Relaxed structures: Pm-3m LaPd3(110) on Pm-3m TiRu(110)

1 cell of LaPd3(110) on 2 of TiRu(110), with [001] along [1-10]; the film is strained by +3.6% and +3.6% in the plane and −2.5% along its normal. The learned potential PET-MAD placed the film on the substrate, for up to three pairs of terminations. DFT then relaxed up to 6 Å on each side of the interface, with the rest of the substrate held and the rest of the film rigid, and the same atoms of each slab alone.

The interface (4 La, 12 Pd, 12 Ru and 12 Ti atoms), relaxed in r2SCAN+rVV10:
40
Lattice="0 4.3326 0 -6.1272 0 0 0 0 35.84" pbc="T T F"
Ti -6.122 2.167 6.62
Ti -3.058 2.167 6.62
Ru -4.587 4.33 6.787
Ru -1.523 4.33 6.787
Ti -6.123 4.332 8.748
Ti -3.059 4.332 8.748
Ru -4.593 2.165 8.815
Ru -1.529 2.165 8.815
Ti -3.065 2.166 10.96
Ti -0.002 2.166 10.96
Ru -4.594 4.332 10.985
Ru -1.531 4.332 10.985
Ru -4.597 2.166 13.129
Ru -1.531 2.166 13.129
Ti -3.064 4.332 13.115
Ti 0 4.332 13.125
Ru -1.527 0 15.264
Ti -3.064 2.166 15.3
Ti -0.001 2.166 15.347
Ru -4.602 4.332 15.264
Ti -3.064 4.332 17.341
Ru -4.592 2.166 17.399
Ru -1.537 2.166 17.399
Ti -0.001 4.332 17.482
Pd -4.421 0.001 19.41
Pd -1.708 0.001 19.41
Pd -3.064 2.167 20.548
La -0.001 2.166 20.544
Pd -4.657 0 22.128
Pd -1.472 0 22.127
La -3.065 2.166 23.49
Pd -0.001 2.166 23.505
Pd -1.536 0.001 24.955
Pd -4.591 4.332 24.958
La -0.002 2.166 26.356
Pd -3.066 2.163 26.459
Pd -4.526 0.001 27.92
Pd -1.603 4.331 27.916
Pd -6.125 2.16 29.071
La -3.061 2.174 29.257

The strained slab of Pm-3m LaPd3(110) alone (4 La and 12 Pd atoms), relaxed in r2SCAN+rVV10:
16
Lattice="0 4.3326 0 -6.1272 0 0 0 0 23.04" pbc="T T F"
Pd -4.457 4.33 6.627
Pd -1.686 4.33 6.629
La -0.006 2.166 7.63
Pd -3.071 2.164 7.802
Pd -4.665 0.001 9.299
Pd -1.463 0.001 9.3
La -3.065 2.168 10.629
Pd -0.001 2.168 10.647
Pd -4.592 0.002 12.1
Pd -1.536 0.003 12.097
La -0.003 2.168 13.498
Pd -3.067 2.165 13.601
Pd -4.526 0.003 15.063
Pd -1.603 0 15.059
Pd -6.126 2.162 16.213
La -3.061 2.176 16.399

The interface (4 La, 12 Pd, 12 Ru and 12 Ti atoms), relaxed in r2SCAN+rVV10:
40
Lattice="0 4.3326 0 -6.1272 0 0 0 0 38.4" pbc="T T F"
Ti -6.122 2.167 7.629
Ti -3.058 2.167 7.629
Ru -4.587 4.33 7.796
Ru -1.523 4.33 7.796
Ru -4.593 2.165 9.824
Ru -1.529 2.165 9.824
Ti -6.123 4.332 9.757
Ti -3.059 4.332 9.757
Ti -3.065 2.166 11.969
Ti -0.002 2.166 11.969
Ru -4.594 4.332 11.994
Ru -1.531 4.332 11.994
Ru -4.593 2.166 14.125
Ru -1.534 2.166 14.134
Ti -6.125 4.332 14.127
Ti -3.066 4.332 14.147
Ru -4.587 0 16.273
Ru -1.543 0 16.294
Ti -0.007 2.166 16.282
Ti -3.055 2.166 16.36
Ru -4.572 2.166 18.341
Ti -6.123 0 18.378
Ru -1.505 2.166 18.391
Ti -3.152 0 18.629
Pd -1.423 0 20.443
Pd -2.877 2.167 20.834
La -5.553 2.167 21.1
Pd -3.735 0.001 22.573
Pd -0.434 0.001 22.876
La -2.234 2.167 24.023
Pd -5.205 2.167 24.065
Pd -3.769 0.001 25.53
Pd -0.705 0.001 25.53
La -5.303 2.167 26.945
Pd -2.196 2.167 27.013
Pd -3.632 0.004 28.283
Pd -0.779 0.001 28.488
Pd -5.524 2.165 29.685
La -2.385 2.171 29.964
Pd -4.475 4.33 30.798

The strained slab of Pm-3m LaPd3(110) alone (4 La and 12 Pd atoms), relaxed in r2SCAN+rVV10:
16
Lattice="0 4.3326 0 -6.1272 0 0 0 0 24" pbc="T T F"
Pd -1.354 4.326 6.748
La -5.419 2.175 7.564
Pd -2.437 2.161 7.836
Pd -3.819 0.002 9.045
Pd -0.546 0.009 9.239
Pd -5.246 2.172 10.494
La -2.22 2.175 10.586
Pd -3.756 0.008 11.999
Pd -0.693 0.008 11.999
La -5.29 2.174 13.414
Pd -2.183 2.174 13.482
Pd -3.62 0.01 14.752
Pd -0.766 0.007 14.957
Pd -5.512 2.171 16.153
La -2.373 2.178 16.432
Pd -4.462 0.004 17.267

The interface (4 La, 12 Pd, 12 Ru and 12 Ti atoms), relaxed in r2SCAN+rVV10:
40
Lattice="0 4.3326 0 -6.1272 0 0 0 0 35.84" pbc="T T F"
Ti -6.122 2.167 6.501
Ti -3.058 2.167 6.501
Ru -4.587 4.33 6.668
Ru -1.523 4.33 6.668
Ti -6.123 4.332 8.63
Ti -3.059 4.332 8.63
Ru -4.593 2.165 8.696
Ru -1.529 2.165 8.696
Ti -3.065 2.166 10.841
Ti -0.002 2.166 10.841
Ru -4.594 4.332 10.867
Ru -1.531 4.332 10.867
Ru -4.593 2.165 12.999
Ru -1.535 2.165 12.999
Ti -3.064 4.332 13.028
Ti 0 4.332 13
Ti 0 2.165 15.129
Ru -4.583 4.331 15.151
Ru -1.544 4.331 15.151
Ti -3.064 2.165 15.254
Ru -4.594 2.164 17.228
Ru -1.533 2.164 17.228
Ti 0 4.33 17.192
Ti -3.064 4.331 17.735
Pd -3.062 2.165 19.549
La -6.124 2.159 19.758
Pd -4.546 4.327 21
Pd -1.576 4.327 21
Pd -6.125 2.161 22.522
La -3.061 2.16 22.534
Pd -4.621 4.327 23.888
Pd -1.502 4.327 23.889
La -6.124 2.162 25.432
Pd -3.061 2.161 25.365
Pd -4.502 4.328 26.701
Pd -1.614 4.327 26.704
Pd 0 2.157 28.256
La -3.062 2.159 28.409
Pd -4.732 4.323 29.38
Pd -1.402 4.321 29.387

The strained slab of Pm-3m LaPd3(110) alone (4 La and 12 Pd atoms), relaxed in r2SCAN+rVV10:
16
Lattice="0 4.3326 0 -6.1272 0 0 0 0 23.04" pbc="T T F"
La -6.124 2.168 6.69
Pd -3.062 2.162 6.821
Pd -4.628 4.329 7.963
Pd -1.495 4.33 7.964
Pd -6.126 2.163 9.453
La -3.062 2.164 9.566
Pd -4.634 4.33 10.882
Pd -1.491 4.33 10.884
La -6.126 2.164 12.43
Pd -3.064 2.163 12.362
Pd -4.504 4.331 13.698
Pd -1.616 4.33 13.701
Pd -0.002 2.16 15.253
La -3.065 2.162 15.406
Pd -4.734 4.326 16.377
Pd -1.405 4.324 16.384
